Relaxed structures: Na2AgCl3

One point defect at a time was put into Na2AgCl3: Na vacancy; O interstitial. The perfect cell has 30 atoms. Its lattice was held, and the atoms relaxed.

Na2AgCl3 (I4/mmm), relaxed in r2SCAN (VASP):
{"group": "I4/mmm", "cell": {"a": 3.937, "c": 16.723}, "sites": [["Ag", "2a", 0, 0, 0], ["Cl", "2b", 0, 0, 0.5], ["Cl", "4e", 0, 0, 0.1667], ["Na", "4e", 0, 0, 0.3346]]}

Na2AgCl3 (I4/mmm), relaxed in PBEsol (VASP):
{"group": "I4/mmm", "cell": {"a": 3.916, "c": 16.594}, "sites": [["Ag", "2a", 0, 0, 0], ["Cl", "2b", 0, 0, 0.5], ["Cl", "4e", 0, 0, 0.1647], ["Na", "4e", 0, 0, 0.3354]]}

A neutral Na vacancy in Na2AgCl3 (I4/mmm), 30-atom cell, spin-polarized, relaxed in r2SCAN (VASP):
{"group": "I4", "cell": {"a": 8.804, "c": 16.723}, "sites": [["Ag", "2a", 0, 0, 0.6034], ["Ag", "8c", 0.1007, 0.7057, 0.1034], ["Cl", "2a", 0, 0, 0.0981], ["Cl", "2a", 0, 0, 0.4514], ["Cl", "2a", 0, 0, 0.7574], ["Cl", "8c", 0.1006, 0.7008, 0.9359], ["Cl", "8c", 0.1029, 0.6931, 0.5986], ["Cl", "8c", 0.1062, 0.6895, 0.2642], ["Na", "2a", 0, 0, 0.933], ["Na", "8c", 0.0983, 0.7021, 0.4303], ["Na", "8c", 0.1083, 0.6945, 0.7655]]}

A neutral Na vacancy in Na2AgCl3 (I4/mmm), 30-atom cell, spin-polarized, relaxed in PBEsol (VASP) (doubtful):
{"group": "I4", "cell": {"a": 8.757, "c": 16.594}, "sites": [["Ag", "2a", 0, 0, 0.6041], ["Ag", "8c", 0.1024, 0.7067, 0.103], ["Cl", "2a", 0, 0, 0.1008], ["Cl", "2a", 0, 0, 0.4541], ["Cl", "2a", 0, 0, 0.7556], ["Cl", "8c", 0.1005, 0.7009, 0.9376], ["Cl", "8c", 0.1049, 0.6897, 0.5983], ["Cl", "8c", 0.1064, 0.6905, 0.2624], ["Na", "2a", 0, 0, 0.9354], ["Na", "8c", 0.0985, 0.7024, 0.4303], ["Na", "8c", 0.1076, 0.694, 0.7648]]}

A neutral O interstitial in Na2AgCl3 (I4/mmm), 30-atom cell, relaxed in r2SCAN (VASP):
31
Lattice="-7.8743 3.9371 0 3.9371 7.8743 0 5.9057 1.9686 -8.3613" pbc="T T T"
Ag 1.932 9.909 -8.091
Cl 1.907 6.039 -5.69
Cl 5.958 6.038 -5.678
Na 0.015 4.036 -5.639
Na 3.926 4.1 -5.603
Na 3.94 7.932 -5.619
Na -0.052 7.954 -5.612
Cl 5.907 9.943 -5.585
Na -0.009 11.934 -5.645
Cl -1.999 5.986 -5.537
Cl 1.965 9.929 -5.508
O 3.922 4.773 -3.411
Na 2.019 5.968 -2.862
Na -2.044 9.893 -2.858
Na 1.859 1.864 -2.808
Cl -3.943 3.943 -2.804
Cl 0.091 3.937 -2.819
Na -1.807 5.801 -2.766
Cl -0.047 7.911 -2.814
Cl 3.871 7.965 -2.828
Na 1.932 9.872 -2.723
Cl -3.919 7.449 -2.338
Ag -3.951 3.972 -0.054
Cl 1.981 5.987 -0.064
Cl -2.005 9.877 -0.053
Ag -0.022 0.041 -0.006
Cl -1.988 2.005 0
Ag 0.023 3.969 -0.048
Cl -5.958 5.902 -0.01
Cl -1.933 5.915 -0.005
Ag -0.027 7.925 -0.029

A neutral O interstitial in Na2AgCl3 (I4/mmm), 30-atom cell, relaxed in PBEsol (VASP):
31
Lattice="-7.8321 3.916 0 3.916 7.8321 0 5.874 1.958 -8.297" pbc="T T T"
Cl 3.885 3.947 -8.292
Ag 1.906 9.912 -8.02
Cl 1.906 6.002 -5.68
Cl 5.925 5.994 -5.666
Na 0.022 4.009 -5.615
Na 3.908 4.056 -5.561
Na -0.047 7.906 -5.576
Na 3.923 7.888 -5.593
Cl 5.871 9.879 -5.568
Na -0.011 11.86 -5.608
Cl -1.982 5.939 -5.52
Cl 1.956 9.87 -5.495
O 3.885 4.717 -3.362
Na 1.865 1.852 -2.774
Cl -3.919 3.922 -2.755
Cl 0.098 3.902 -2.765
Na -1.79 5.755 -2.759
Na 1.994 5.935 -2.842
Cl -0.049 7.87 -2.77
Cl 3.849 7.92 -2.79
Na -2.042 9.836 -2.834
Na 1.925 9.82 -2.691
Cl -3.878 7.418 -2.242
Ag -3.922 3.972 -0.056
Cl 1.964 5.985 -0.062
Cl -1.984 9.845 -0.056
Ag -0.027 0.054 -0.014
Ag 0.019 3.95 -0.047
Cl -5.945 5.867 -0.009
Cl -1.908 5.88 -0.019
Ag -0.043 7.896 -0.03
